Computed properties of Sc4NiPt3Se14 (R-3m)

This crystal was derived from Sc2Ni2O7 (Fd-3m; itself a constructed crystal) by replacing O by Se, then replacing 75% of the Ni by Pt in an ordered pattern.

VASP relaxed the cell in r2SCAN, with PBE PAW potentials (Sc_sv, Ni, Se, Pt), a 450 eV cutoff, Gaussian smearing of 0.1 eV. A copy was also relaxed with PBEsol (Quantum ESPRESSO) and the machine-learned potential PET-OMat-S.

Computing times, on virtual CPUs of a shared Intel Xeon server
Method | k-points | One run
r2SCAN (VASP) | 5×5×5 | not given
PBEsol (Quantum ESPRESSO) | 5×5×5 | 6.3 min on 16 CPUs
mBEEF (VASP) | 5×5×5 | not given
HSE06 (VASP) | 3×3×3 | not given
PET-OMat-S | n/a | under 1 s on 1 CPU
One run is the wall time to compute the 22-atom cell from scratch, at fixed geometry with those k-points, plus any analysis of its bands, orbitals and charges, which differs between methods.

The properties listed below are for a state with no moment on Ni.

The crystal is trigonal, R-3m (No. 166, hexagonal axes), with a = 8.753 Å, c = 21.726 Å. Its sites are Se 6c (0, 0, 0.3751), 18h (0.2799, 0.1400, 0.0520), 18h (0.1452, 0.2903, 0.2002); Sc 9e (0, 1/2, 0), 3b (0, 0, 1/2); Pt 9d (0, 1/2, 1/2); Ni 3a (0, 0, 0). Sc has 8 Se at 2.68 to 2.97 Å; Ni has 6 Se at 2.40 Å; Pt has 6 Se at 2.49 to 2.52 Å.

Formation energy (eV/atom): r2SCAN gives −0.963, PBEsol gives −0.862, PET-OMat-S gives −0.836
Volume per atom (Å³): r2SCAN gives 21.84, PBEsol gives 21.18, PET-OMat-S gives 22.20
Bulk modulus (GPa): PET-OMat-S gives 86

It has no band gap in r2SCAN.

At 0 K, PET-OMat-S finds no imaginary vibration at the zone centre. Its r2SCAN energy of mixing from Sc2Ni2Se7 and Sc2Pt2Se7 in the Fd-3m structure is +4 meV/atom.